Relaxed structures from a DFT study of these cases:
- bis(tert-butylimido)bis(dimethylamido)molybdenum adsorbed on a full inhibitor layer of butanal (bound by butanal → C4H7O* + ½ H2; 5.6 per nm²) on bare TiN(100)
- the reaction Mo(NtBu)2(NMe2)2 → Mo(NtBu)2(NMe2)* + NMe2* (Mo(NtBu)2(NMe2)2 = bis(tert-butylimido)bis(dimethylamido)molybdenum) at a full inhibitor layer of butanal (bound by butanal → C4H7O* + ½ H2; 5.6 per nm²) on bare TiN(100)
- the reaction [C4H7O]* + Mo(NtBu)2(NMe2)2 → NMe2* + [C4H7O]Mo(NtBu)2(NMe2)* (Mo(NtBu)2(NMe2)2 = bis(tert-butylimido)bis(dimethylamido)molybdenum) at a full inhibitor layer of butanal (bound by butanal → C4H7O* + ½ H2; 5.6 per nm²) on bare TiN(100)
- bis(tert-butylimido)bis(dimethylamido)molybdenum adsorbed on a full inhibitor layer of butanal (bound by butanal → C4H7O* + ½ H2; 5.6 per nm²), less one molecule per cell, on bare TiN(100)
- the reaction [C4H7O]* + Mo(NtBu)2(NMe2)2 → NMe2* + [C4H7O]Mo(NtBu)2(NMe2)* (Mo(NtBu)2(NMe2)2 = bis(tert-butylimido)bis(dimethylamido)molybdenum) at a full inhibitor layer of butanal (bound by butanal → C4H7O* + ½ H2; 5.6 per nm²), less one molecule per cell, on bare TiN(100)
- the reaction Mo(NtBu)2(NMe2)2 → Mo(NtBu)2(NMe2)* + NMe2* (Mo(NtBu)2(NMe2)2 = bis(tert-butylimido)bis(dimethylamido)molybdenum) at a full inhibitor layer of butanal (bound by butanal → C4H7O* + ½ H2; 5.6 per nm²), less one molecule per cell, on bare TiN(100)

They can include metastable forms and reference structures, such as a clean host or a free molecule. Learned potentials proposed many of the starting structures, and made any amorphous part.

A slab (C48H93MoN84O9Ti80), relaxed in r2SCAN+rVV10 with the first 80 atoms held:
315
Lattice="13.3585 0 0 0 13.3585 0 0 0 32.5" pbc="T T F"
N 0 0 6
N 6.679 0 6
Ti 4.676 0.668 6
Ti 11.355 0.668 6
N 2.672 1.336 6
N 9.351 1.336 6
Ti 0.668 2.004 6
Ti 7.347 2.004 6
N 5.343 2.672 6
N 12.023 2.672 6
Ti 3.34 3.34 6
Ti 10.019 3.34 6
N 1.336 4.008 6
N 8.015 4.008 6
Ti 6.011 4.676 6
Ti 12.691 4.676 6
N 4.008 5.343 6
N 10.687 5.343 6
Ti 2.004 6.011 6
Ti 8.683 6.011 6
N 0 6.679 6
N 6.679 6.679 6
Ti 4.676 7.347 6
Ti 11.355 7.347 6
N 2.672 8.015 6
N 9.351 8.015 6
Ti 0.668 8.683 6
Ti 7.347 8.683 6
N 5.343 9.351 6
N 12.023 9.351 6
Ti 3.34 10.019 6
Ti 10.019 10.019 6
N 1.336 10.687 6
N 8.015 10.687 6
Ti 6.011 11.355 6
Ti 12.691 11.355 6
N 4.008 12.023 6
N 10.687 12.023 6
Ti 2.004 12.691 6
Ti 8.683 12.691 6
Ti 0 0 8.112
Ti 6.679 0 8.112
N 4.676 0.668 8.112
N 11.355 0.668 8.112
Ti 2.672 1.336 8.112
Ti 9.351 1.336 8.112
N 0.668 2.004 8.112
N 7.347 2.004 8.112
Ti 5.343 2.672 8.112
Ti 12.023 2.672 8.112
N 3.34 3.34 8.112
N 10.019 3.34 8.112
Ti 1.336 4.008 8.112
Ti 8.015 4.008 8.112
N 6.011 4.676 8.112
N 12.691 4.676 8.112
Ti 4.008 5.343 8.112
Ti 10.687 5.343 8.112
N 2.004 6.011 8.112
N 8.683 6.011 8.112
Ti 0 6.679 8.112
Ti 6.679 6.679 8.112
N 4.676 7.347 8.112
N 11.355 7.347 8.112
Ti 2.672 8.015 8.112
Ti 9.351 8.015 8.112
N 0.668 8.683 8.112
N 7.347 8.683 8.112
Ti 5.343 9.351 8.112
Ti 12.023 9.351 8.112
N 3.34 10.019 8.112
N 10.019 10.019 8.112
Ti 1.336 10.687 8.112
Ti 8.015 10.687 8.112
N 6.011 11.355 8.112
N 12.691 11.355 8.112
Ti 4.008 12.023 8.112
Ti 10.687 12.023 8.112
N 2.004 12.691 8.112
N 8.683 12.691 8.112
Ti 4.675 0.652 10.222
Ti 11.375 0.662 10.227
N 2.676 1.337 10.227
N 9.358 1.332 10.243
Ti 0.677 2.009 10.218
Ti 7.36 2.022 10.213
N 12.022 2.673 10.227
Ti 3.324 3.37 10.215
Ti 10.007 3.36 10.21
N 1.331 4.007 10.243
Ti 6.013 4.667 10.235
Ti 12.698 4.681 10.218
Ti 2.021 5.986 10.232
Ti 8.708 6.003 10.227
N 0.003 6.684 10.241
Ti 4.661 7.345 10.232
Ti 11.333 7.356 10.225
Ti 0.656 8.689 10.233
Ti 7.357 8.708 10.23
Ti 3.368 10.029 10.223
Ti 10.028 10 10.23
N 1.339 10.682 10.234
Ti 6.007 11.332 10.22
Ti 12.685 11.356 10.23
N 10.684 12.019 10.238
Ti 1.986 12.686 10.221
Ti 8.677 12.672 10.222
N 6.68 13.357 10.234
N 0.002 0.001 10.269
N 5.337 2.667 10.25
N 8.013 4.013 10.264
N 4.015 5.345 10.267
N 10.696 5.349 10.261
N 6.685 6.683 10.261
N 2.665 8.015 10.262
N 9.344 8.013 10.273
N 5.348 9.34 10.273
N 12.023 9.35 10.272
N 8.019 10.688 10.27
N 4.008 12.026 10.265
Ti 6.672 0.002 12.209
Ti 2.677 1.331 12.199
Ti 12.03 2.662 12.202
Ti 0.008 6.684 12.218
Ti 1.322 10.692 12.216
Ti 10.696 12.042 12.223
N 4.676 0.681 12.331
N 11.355 0.675 12.343
Ti 9.332 1.333 12.3
N 0.673 2.002 12.321
N 7.328 1.984 12.297
Ti 5.356 2.679 12.295
N 3.326 3.318 12.263
N 10.054 3.341 12.253
N 6.045 4.671 12.324
N 12.693 4.68 12.28
N 8.687 5.987 12.296
Ti 6.666 6.667 12.263
N 4.673 7.321 12.304
N 11.364 7.343 12.307
Ti 2.685 8.023 12.329
N 7.327 8.689 12.303
N 3.326 10.04 12.275
N 10.024 10.035 12.31
N 6.012 11.363 12.313
N 12.691 11.359 12.325
N 2 12.695 12.309
N 8.687 12.709 12.32
Ti 8.03 4.003 12.433
Ti 3.989 5.333 12.448
N 1.999 6.006 12.359
N 0.672 8.687 12.352
Ti 9.356 8.011 12.482
Ti 5.36 9.349 12.455
Ti 8.018 10.705 12.537
Ti 4.002 12.04 12.517
Ti 0.004 -0.001 12.589
Ti 1.313 3.989 12.595
Ti 10.718 5.338 12.555
Ti 12.026 9.346 12.574
O 8.265 3.629 14.344
O 4.186 5.035 14.343
O 9.093 7.974 14.31
O 10.824 5.277 14.383
O 5.017 9.171 14.351
O 11.93 9.292 14.405
O 7.964 10.855 14.384
O 3.946 12.103 14.366
O 0.036 13.332 14.416
N 1.19 3.928 14.507
H 3.656 2.466 14.683
C 9.172 2.731 14.661
H 1.154 6.016 14.657
H 7.977 0.994 14.835
C 8.988 1.389 14.817
H 1.232 1.854 14.822
H 10.183 3.122 14.797
C 3.772 9.154 14.763
C 4.959 4.093 14.854
H 7.631 5.87 14.892
H 3.28 7.076 14.898
C 2.918 8.102 14.929
H 11.044 0.814 14.995
C 4.654 2.776 14.978
H 3.36 10.138 14.984
C 8.061 7.906 15.144
H 6.315 11.837 15.118
H 9.905 12.844 15.105
H 5.979 1.081 15.181
H 5.927 4.437 15.22
H 0.759 7.929 15.169
C 1.081 5.134 15.29
C 10.072 0.528 15.403
C 1.113 2.784 15.376
C 7.323 6.803 15.363
C 7.304 11.447 15.379
C 11.208 9.418 15.52
H 1.422 9.489 15.54
H 10.455 10.209 15.487
C 3.477 12.504 15.539
H 2.737 13.311 15.503
C 1.62 8.414 15.636
H 13.07 11.042 15.575
C 10.571 5.537 15.662
H 7.852 8.838 15.665
C 13.27 13.101 15.726
C 5.455 1.813 15.815
H 0.13 5.172 15.846
H 10.06 6.48 15.836
H 0.137 2.747 15.889
H 5.262 6.581 15.868
H 1.904 5.189 16.018
H 1.877 2.838 16.164
H 13.3 0.639 16.344
H 7.189 3.046 16.295
C 13.1 11.887 16.255
H 4.744 1.197 16.373
C 6.218 6.746 16.377
H 11.402 3.787 16.481
H 12.084 7.838 16.572
C 11.355 8.644 16.599
C 7.786 11.533 16.628
C 10.892 4.726 16.681
H 5.886 8.865 16.687
H 4.584 11.161 16.693
C 3.864 11.976 16.709
C 6.429 2.45 16.796
H 8.762 11.094 16.824
C 10.109 0.619 16.929
H 6.374 5.856 17.002
C 1.67 8.053 17.119
H 10.595 1.547 17.243
H 9.099 0.627 17.337
H 4.14 4.775 17.284
H 1.808 6.977 17.257
C 6.095 7.969 17.274
H 6.94 1.681 17.378
H 6.173 12.665 17.413
H 10.649 13.138 17.366
H 5.896 3.101 17.493
H 0.748 8.334 17.633
H 2.509 8.557 17.608
H 3.394 2.461 17.69
C 12.856 11.604 17.701
H 8.384 4.532 17.849
H 9.69 8.006 17.767
H 7.016 8.146 17.836
C 10.492 8.757 17.815
H 9.976 9.723 17.816
H 11.821 11.251 17.806
C 7.068 12.156 17.778
H 2.63 13.235 17.877
H 5.282 7.837 17.993
H 0.099 10.735 17.992
C 3.418 12.491 18.034
C 10.478 5.016 18.088
H 10.289 6.086 18.195
H 7.699 12.928 18.235
C 3.833 4.996 18.314
H 9.354 3.171 18.41
H 3.59 6.055 18.379
H 12.458 0.248 18.466
C 9.216 4.251 18.499
H 6.009 10.397 18.499
H 2.102 10.844 18.539
H 4.245 13.028 18.522
H 0.772 13.092 18.643
C 3.019 2.765 18.676
N 2.688 4.177 18.675
C 13.096 12.747 18.677
H 11.298 4.771 18.776
H 2.143 2.168 18.921
C 6.702 11.151 18.873
H 4.689 4.79 18.972
C 2.94 11.388 18.976
H 11.827 7.637 19.113
C 11.262 8.574 19.12
H 7.593 10.627 19.229
H 3.74 10.668 19.161
H 11.98 9.382 19.27
H 3.814 2.551 19.405
H 8.936 4.474 19.532
Mo 1.092 4.972 19.47
H 6.241 11.651 19.728
H 12.885 12.423 19.698
H 3.408 8.193 19.908
H 2.622 11.791 19.941
H 10.589 8.552 19.98
H 1.032 9.037 20.044
H 11.597 1.967 20.059
N 0.17 3.74 20.313
N 1.473 6.434 20.355
H 10.884 3.437 20.737
H 0.511 1.173 20.889
C 3.336 7.846 20.941
C 11.519 2.579 20.96
H 3.992 6.982 21.063
C 0.975 8.683 21.074
C 1.886 7.466 21.269
H 13.297 8.421 21.292
C 12.907 3.046 21.412
H 3.684 8.646 21.599
H 11.044 1.988 21.746
H 1.283 9.493 21.739
C 0.426 1.835 21.753
H 1.426 2.164 22.039
H 12.209 4.858 22.363
H 13.349 1.271 22.582
C 12.784 3.968 22.625
C 1.785 6.961 22.709
H 2.401 6.07 22.841
H 0.414 4.285 22.958
H 0.753 6.707 22.951
H 12.282 3.455 23.448
H 2.129 7.73 23.405

A slab (C48H93MoN84O9Ti80), relaxed in r2SCAN+rVV10 with the first 80 atoms held:
315
Lattice="13.3585 0 0 0 13.3585 0 0 0 32.5" pbc="T T F"
N 0 0 6
N 6.679 0 6
Ti 4.676 0.668 6
Ti 11.355 0.668 6
N 2.672 1.336 6
N 9.351 1.336 6
Ti 0.668 2.004 6
Ti 7.347 2.004 6
N 5.343 2.672 6
N 12.023 2.672 6
Ti 3.34 3.34 6
Ti 10.019 3.34 6
N 1.336 4.008 6
N 8.015 4.008 6
Ti 6.011 4.676 6
Ti 12.691 4.676 6
N 4.008 5.343 6
N 10.687 5.343 6
Ti 2.004 6.011 6
Ti 8.683 6.011 6
N 0 6.679 6
N 6.679 6.679 6
Ti 4.676 7.347 6
Ti 11.355 7.347 6
N 2.672 8.015 6
N 9.351 8.015 6
Ti 0.668 8.683 6
Ti 7.347 8.683 6
N 5.343 9.351 6
N 12.023 9.351 6
Ti 3.34 10.019 6
Ti 10.019 10.019 6
N 1.336 10.687 6
N 8.015 10.687 6
Ti 6.011 11.355 6
Ti 12.691 11.355 6
N 4.008 12.023 6
N 10.687 12.023 6
Ti 2.004 12.691 6
Ti 8.683 12.691 6
Ti 0 0 8.112
Ti 6.679 0 8.112
N 4.676 0.668 8.112
N 11.355 0.668 8.112
Ti 2.672 1.336 8.112
Ti 9.351 1.336 8.112
N 0.668 2.004 8.112
N 7.347 2.004 8.112
Ti 5.343 2.672 8.112
Ti 12.023 2.672 8.112
N 3.34 3.34 8.112
N 10.019 3.34 8.112
Ti 1.336 4.008 8.112
Ti 8.015 4.008 8.112
N 6.011 4.676 8.112
N 12.691 4.676 8.112
Ti 4.008 5.343 8.112
Ti 10.687 5.343 8.112
N 2.004 6.011 8.112
N 8.683 6.011 8.112
Ti 0 6.679 8.112
Ti 6.679 6.679 8.112
N 4.676 7.347 8.112
N 11.355 7.347 8.112
Ti 2.672 8.015 8.112
Ti 9.351 8.015 8.112
N 0.668 8.683 8.112
N 7.347 8.683 8.112
Ti 5.343 9.351 8.112
Ti 12.023 9.351 8.112
N 3.34 10.019 8.112
N 10.019 10.019 8.112
Ti 1.336 10.687 8.112
Ti 8.015 10.687 8.112
N 6.011 11.355 8.112
N 12.691 11.355 8.112
Ti 4.008 12.023 8.112
Ti 10.687 12.023 8.112
N 2.004 12.691 8.112
N 8.683 12.691 8.112
N 6.681 0 10.231
Ti 4.675 0.654 10.22
Ti 11.376 0.661 10.224
N 2.676 1.338 10.226
N 9.358 1.332 10.239
Ti 0.675 2.004 10.21
Ti 7.357 2.027 10.214
N 5.336 2.669 10.246
N 12.021 2.673 10.226
Ti 3.324 3.369 10.216
Ti 10.006 3.361 10.21
N 1.33 4.008 10.241
Ti 6.014 4.669 10.248
Ti 12.695 4.684 10.211
Ti 2.021 5.991 10.234
Ti 8.702 5.998 10.236
N 0.004 6.684 10.238
Ti 4.667 7.341 10.241
Ti 11.336 7.355 10.225
Ti 0.657 8.69 10.233
Ti 7.353 8.703 10.237
Ti 3.368 10.03 10.224
Ti 10.031 10 10.229
N 1.34 10.682 10.234
Ti 6.005 11.334 10.217
Ti 12.687 11.356 10.231
N 10.685 12.019 10.235
Ti 1.989 12.684 10.22
Ti 8.678 12.672 10.217
N 0.003 -0.001 10.266
N 8.014 4.012 10.271
N 4.014 5.345 10.272
N 10.694 5.35 10.26
N 6.686 6.681 10.271
N 2.667 8.016 10.265
N 9.344 8.011 10.273
N 5.347 9.34 10.272
N 12.024 9.35 10.272
N 8.019 10.687 10.268
N 4.008 12.027 10.264
Ti 6.671 0.003 12.203
Ti 2.676 1.332 12.197
Ti 12.027 2.66 12.203
Ti 0.016 6.686 12.22
Ti 1.325 10.694 12.216
Ti 10.7 12.039 12.221
N 4.675 0.679 12.32
N 11.358 0.673 12.341
Ti 9.342 1.326 12.289
N 0.671 1.996 12.306
N 7.33 1.981 12.3
Ti 5.356 2.682 12.304
N 3.311 3.315 12.266
N 10.056 3.338 12.257
N 6.044 4.671 12.335
N 12.688 4.684 12.266
N 8.691 5.977 12.3
Ti 6.663 6.66 12.303
N 4.674 7.32 12.319
N 11.362 7.345 12.31
Ti 2.688 8.023 12.335
N 7.328 8.702 12.291
N 3.326 10.047 12.276
N 10.028 10.031 12.307
N 6.011 11.37 12.305
N 12.693 11.36 12.329
N 2.004 12.695 12.311
N 8.688 12.707 12.313
Ti 3.969 5.328 12.444
N 1.997 6.01 12.366
N 0.675 8.689 12.351
Ti 5.357 9.364 12.445
Ti 8.047 3.989 12.452
Ti 9.368 8.014 12.454
Ti 8.02 10.712 12.533
Ti 4.006 12.05 12.543
Ti 0.007 0.01 12.581
Ti 1.29 3.981 12.563
Ti 10.721 5.337 12.563
Ti 12.028 9.344 12.58
O 9.047 7.901 14.302
O 5.017 9.234 14.347
O 0.064 0.028 14.409
O 8.315 3.558 14.364
O 4.116 4.952 14.361
O 10.841 5.264 14.397
O 11.935 9.288 14.404
O 7.987 10.821 14.364
O 3.993 12.144 14.386
N 1.055 3.956 14.473
H 0.104 5.834 14.591
H 3.76 2.3 14.749
C 9.22 2.659 14.685
H 8.062 0.88 14.763
C 9.058 1.306 14.802
C 4.975 4.034 14.752
C 3.778 9.187 14.768
H 1.48 1.943 14.868
C 4.762 2.694 14.875
H 10.224 3.055 14.859
H 3.354 7.099 14.853
C 7.865 7.81 14.889
C 2.953 8.109 14.909
H 10.092 12.797 14.903
H 5.976 4.395 15.006
H 3.347 10.158 15.019
H 5.753 0.82 15.141
H 11.119 0.84 15.14
H 7.697 5.709 15.123
H 7.389 8.763 15.109
C 0.765 5.179 15.178
H 0.816 7.83 15.166
H 6.77 2.254 15.325
C 7.219 6.677 15.257
C 10.135 0.431 15.377
C 1.33 2.888 15.395
H 1.684 5.724 15.412
H 13.177 11.041 15.464
C 7.546 11.251 15.54
H 6.806 12.057 15.504
C 5.792 1.838 15.55
C 1.654 8.348 15.637
H 1.404 9.413 15.571
C 11.321 9.41 15.58
C 3.679 12.514 15.621
C 10.462 5.485 15.653
H 10.699 10.303 15.679
C 0.028 13.089 15.707
H 2.947 13.326 15.695
H 9.833 6.362 15.784
H 5.176 6.276 15.86
H 2.218 3.107 16.002
H 0.491 2.752 16.097
H 0.225 4.986 16.118
C 6.066 6.799 16.215
C 13.253 11.849 16.185
H 5.789 7.854 16.286
H 0.097 0.597 16.366
H 12.042 7.639 16.425
H 11.426 3.842 16.556
C 11.439 8.531 16.58
H 4.892 11.126 16.603
C 10.788 4.713 16.701
H 8.655 9.897 16.656
C 7.95 10.721 16.702
C 4.184 11.943 16.724
C 9.989 0.253 16.888
C 5.633 1.774 17.068
C 1.752 7.949 17.107
H 8.958 0.012 17.153
H 2.01 6.891 17.209
H 3.715 4.093 17.318
H 10.629 12.804 17.251
H 10.264 1.175 17.403
H 4.627 1.468 17.355
H 6.34 1.062 17.503
H 5.827 2.756 17.506
H 6.649 5.197 17.57
C 6.446 6.271 17.599
H 0.81 8.115 17.636
H 2.537 8.521 17.609
C 13.126 11.494 17.629
H 8.441 3.707 17.653
H 0.442 10.656 17.846
H 12.126 11.072 17.794
H 2.348 2.048 17.866
H 9.825 8.013 17.871
C 10.717 8.658 17.882
H 6.746 11.958 17.94
H 7.348 6.766 17.969
H 10.341 9.68 18
C 7.469 11.143 18.046
C 10.191 4.931 18.053
H 9.675 5.895 18.061
C 3.822 12.364 18.109
H 3.095 13.181 18.056
C 3.47 4.445 18.329
H 3.48 5.535 18.321
H 5.646 6.444 18.323
H 6.019 9.538 18.269
C 9.2 3.827 18.431
H 12.632 0.069 18.492
H 9.707 2.867 18.544
H 2.377 10.797 18.487
H 0.999 13.058 18.494
H 8.305 11.548 18.633
C 0.004 12.625 18.619
H 4.702 12.777 18.619
N 2.169 3.949 18.745
C 2.141 2.503 18.843
H 10.976 4.981 18.819
C 6.853 9.976 18.822
H 4.261 4.093 19.005
H 11.987 7.27 18.968
H 7.592 9.186 18.973
C 3.263 11.223 18.956
C 11.578 8.28 19.083
H 3.998 10.424 19.065
H 1.165 2.163 19.185
H 12.424 8.961 19.189
H 8.696 4.052 19.375
H 2.912 2.141 19.54
Mo 0.853 5.159 19.533
H 13.282 12.26 19.644
H 3.691 8.033 19.698
H 6.491 10.293 19.803
H 11.003 8.302 20.012
H 1.429 9.174 20.041
H 2.989 11.567 19.956
N 1.599 6.536 20.311
N 13.055 4.274 20.508
H 10.702 3.01 20.651
C 3.658 7.713 20.741
H 4.218 6.78 20.833
H 12.008 1.903 21.1
C 1.422 8.817 21.072
C 2.204 7.505 21.184
C 11.42 2.76 21.432
H 10.791 5.433 21.363
H 4.145 8.476 21.354
H 0.386 8.666 21.379
C 12.336 3.956 21.717
H 1.873 9.582 21.708
C 11.506 5.169 22.145
H 10.871 2.478 22.333
H 12.158 6.028 22.316
H 0.595 2.739 22.49
C 2.161 6.994 22.627
H 2.682 6.038 22.706
C 13.349 3.59 22.807
H 1.128 6.852 22.947
H 0.656 4.432 22.999
H 10.955 4.953 23.064
H 2.639 7.711 23.298
H 12.833 3.328 23.733

A slab (C36H63N80O9Ti80), relaxed in r2SCAN+rVV10 with the first 80 atoms held:
268
Lattice="13.3585 0 0 0 13.3585 0 0 0 27.5" pbc="T T F"
N 0 0 6
N 6.679 0 6
Ti 4.676 0.668 6
Ti 11.355 0.668 6
N 2.672 1.336 6
N 9.351 1.336 6
Ti 0.668 2.004 6
Ti 7.347 2.004 6
N 5.343 2.672 6
N 12.023 2.672 6
Ti 3.34 3.34 6
Ti 10.019 3.34 6
N 1.336 4.008 6
N 8.015 4.008 6
Ti 6.011 4.676 6
Ti 12.691 4.676 6
N 4.008 5.343 6
N 10.687 5.343 6
Ti 2.004 6.011 6
Ti 8.683 6.011 6
N 0 6.679 6
N 6.679 6.679 6
Ti 4.676 7.347 6
Ti 11.355 7.347 6
N 2.672 8.015 6
N 9.351 8.015 6
Ti 0.668 8.683 6
Ti 7.347 8.683 6
N 5.343 9.351 6
N 12.023 9.351 6
Ti 3.34 10.019 6
Ti 10.019 10.019 6
N 1.336 10.687 6
N 8.015 10.687 6
Ti 6.011 11.355 6
Ti 12.691 11.355 6
N 4.008 12.023 6
N 10.687 12.023 6
Ti 2.004 12.691 6
Ti 8.683 12.691 6
Ti 0 0 8.112
Ti 6.679 0 8.112
N 4.676 0.668 8.112
N 11.355 0.668 8.112
Ti 2.672 1.336 8.112
Ti 9.351 1.336 8.112
N 0.668 2.004 8.112
N 7.347 2.004 8.112
Ti 5.343 2.672 8.112
Ti 12.023 2.672 8.112
N 3.34 3.34 8.112
N 10.019 3.34 8.112
Ti 1.336 4.008 8.112
Ti 8.015 4.008 8.112
N 6.011 4.676 8.112
N 12.691 4.676 8.112
Ti 4.008 5.343 8.112
Ti 10.687 5.343 8.112
N 2.004 6.011 8.112
N 8.683 6.011 8.112
Ti 0 6.679 8.112
Ti 6.679 6.679 8.112
N 4.676 7.347 8.112
N 11.355 7.347 8.112
Ti 2.672 8.015 8.112
Ti 9.351 8.015 8.112
N 0.668 8.683 8.112
N 7.347 8.683 8.112
Ti 5.343 9.351 8.112
Ti 12.023 9.351 8.112
N 3.34 10.019 8.112
N 10.019 10.019 8.112
Ti 1.336 10.687 8.112
Ti 8.015 10.687 8.112
N 6.011 11.355 8.112
N 12.691 11.355 8.112
Ti 4.008 12.023 8.112
Ti 10.687 12.023 8.112
N 2.004 12.691 8.112
N 8.683 12.691 8.112
Ti 4.671 0.647 10.217
Ti 11.363 0.668 10.225
N 2.674 1.336 10.223
N 9.352 1.333 10.249
Ti 0.661 1.968 10.212
Ti 7.352 2.025 10.217
N 5.345 2.665 10.242
N 12.021 2.675 10.229
Ti 3.362 3.356 10.196
Ti 10.004 3.353 10.216
N 1.329 4.006 10.234
Ti 6.015 4.674 10.243
Ti 12.659 4.694 10.208
Ti 2.036 6.024 10.232
Ti 8.706 6.002 10.233
N 0.002 6.682 10.241
Ti 4.675 7.344 10.234
Ti 11.338 7.361 10.227
Ti 0.65 8.687 10.227
Ti 7.352 8.705 10.241
Ti 3.368 10.02 10.227
Ti 10.028 10.001 10.229
N 1.338 10.681 10.237
Ti 6.004 11.33 10.219
Ti 12.685 11.364 10.229
N 10.683 12.02 10.239
Ti 1.998 12.683 10.219
Ti 8.678 12.672 10.222
N 6.68 13.355 10.235
N 8.012 4.012 10.271
N 4.017 5.345 10.264
N 10.689 5.35 10.268
N 6.69 6.683 10.271
N 2.67 8.022 10.251
N 9.343 8.014 10.275
N 5.347 9.341 10.279
N 12.024 9.354 10.271
N 8.017 10.687 10.272
N 4.007 12.022 10.261
N -0.001 13.352 10.266
Ti 6.671 0.003 12.207
Ti 2.671 1.329 12.199
Ti 12.036 2.669 12.208
Ti 1.345 4.017 12.206
Ti 0.009 6.681 12.227
Ti 1.326 10.694 12.217
Ti 10.695 12.04 12.225
N 4.673 0.674 12.32
N 11.349 0.678 12.342
Ti 9.34 1.334 12.309
N 0.675 2.015 12.333
N 7.325 1.979 12.297
Ti 5.333 2.672 12.298
N 3.311 3.316 12.255
N 10.048 3.338 12.274
N 6.038 4.671 12.339
N 12.716 4.667 12.321
N 8.684 5.986 12.296
Ti 6.677 6.665 12.306
N 4.682 7.315 12.306
N 11.367 7.352 12.315
Ti 2.678 7.991 12.321
N 0.677 8.686 12.343
N 7.324 8.7 12.302
N 3.321 10.041 12.267
N 10.03 10.035 12.315
N 6.005 11.363 12.317
N 12.695 11.371 12.336
N 2 12.694 12.31
N 8.686 12.708 12.321
Ti 3.992 5.323 12.44
N 1.996 6.001 12.374
Ti 8.02 3.991 12.452
Ti 10.7 5.334 12.544
Ti 9.377 8.022 12.466
Ti 5.338 9.357 12.479
Ti 8.011 10.706 12.543
Ti 4.002 12.043 12.54
Ti 0.001 0.014 12.554
Ti 12.036 9.35 12.573
O 4.075 4.904 14.341
O 9.1 7.947 14.314
O 0.052 0.175 14.413
O 8.223 3.597 14.363
O 10.8 5.337 14.362
O 4.91 9.21 14.357
O 11.994 9.374 14.406
O 7.951 10.82 14.376
O 3.933 12.098 14.371
C 9.126 2.719 14.738
C 3.659 9.03 14.734
H 7.968 0.95 14.766
C 8.968 1.367 14.847
H 3.541 2.318 14.784
C 4.882 3.95 14.769
H 3.569 6.921 14.764
C 3.001 7.84 14.841
H 0.842 2.014 14.855
C 4.573 2.636 14.93
H 0.975 7.113 14.886
C 7.94 7.805 14.939
H 10.111 3.141 14.967
H 5.898 4.261 15.028
H 7.824 5.697 15.04
H 3.112 9.945 14.976
H 9.942 12.845 15.124
C 7.324 6.641 15.241
H 7.468 8.74 15.237
H 5.489 0.729 15.288
H 11.015 0.871 15.263
C 0.366 1.131 15.29
H 10.585 10.563 15.308
H 6.522 11.939 15.342
C 10.013 0.512 15.51
C 1.649 7.744 15.486
H 1.173 8.73 15.525
C 11.409 9.867 15.495
C 7.362 11.253 15.488
C 3.347 12.348 15.542
H 2.509 13.05 15.511
C 10.993 5.814 15.59
C 5.474 1.737 15.72
H 6.491 2.134 15.677
H 10.778 6.877 15.706
H 5.284 6.179 15.781
C 6.167 6.659 16.2
H 0.651 3.851 16.292
H 11.594 3.997 16.445
H 5.882 7.699 16.388
C 0.135 1.054 16.607
H 2.189 3.037 16.613
C 11.405 5.056 16.615
H 4.555 11.06 16.646
C 11.759 9.532 16.744
C 7.736 10.848 16.709
C 3.731 11.77 16.685
H 2.245 6.155 16.828
H 8.542 10.122 16.775
C 1.748 7.126 16.881
H 12.56 8.809 16.881
H 13.012 0.154 16.983
C 9.838 0.487 17.029
C 1.232 3.323 17.055
C 5.027 1.653 17.181
H 8.835 0.149 17.299
H 3.997 1.297 17.257
H 6.848 4.936 17.339
H 0.758 6.974 17.318
H 9.979 1.491 17.439
C 6.534 5.969 17.515
H 2.331 7.766 17.546
H 10.561 13.176 17.501
C 0.484 2.115 17.602
H 5.082 2.639 17.648
H 5.659 0.965 17.747
H 10.385 10.862 17.664
H 6.328 12.038 17.767
H 1.439 4.036 17.854
H 1.682 10.324 17.863
H 2.285 12.762 17.881
C 11.555 5.57 18.008
H 7.364 6.484 18.005
H 11.385 6.652 18.014
C 11.112 10.102 17.963
C 7.079 11.271 17.979
C 3.058 11.995 17.995
H 12.922 2.451 18.099
H 5.676 9.614 18.087
H 5.685 5.951 18.202
H 1.078 1.659 18.407
H 12.582 5.411 18.36
H 10.543 9.321 18.487
C 2.442 10.708 18.547
H 12.696 11.501 18.458
H 7.819 11.733 18.645
H 9.556 5.066 18.685
H 3.206 9.936 18.665
C 6.435 10.09 18.711
H 3.782 12.383 18.725
H 7.183 9.33 18.949
C 12.121 10.707 18.938
H 10.748 3.803 18.984
C 10.591 4.885 18.98
H 12.832 9.952 19.281
H 1.975 10.874 19.519
H 5.966 10.408 19.645
H 11.623 11.125 19.816
H 10.731 5.247 20
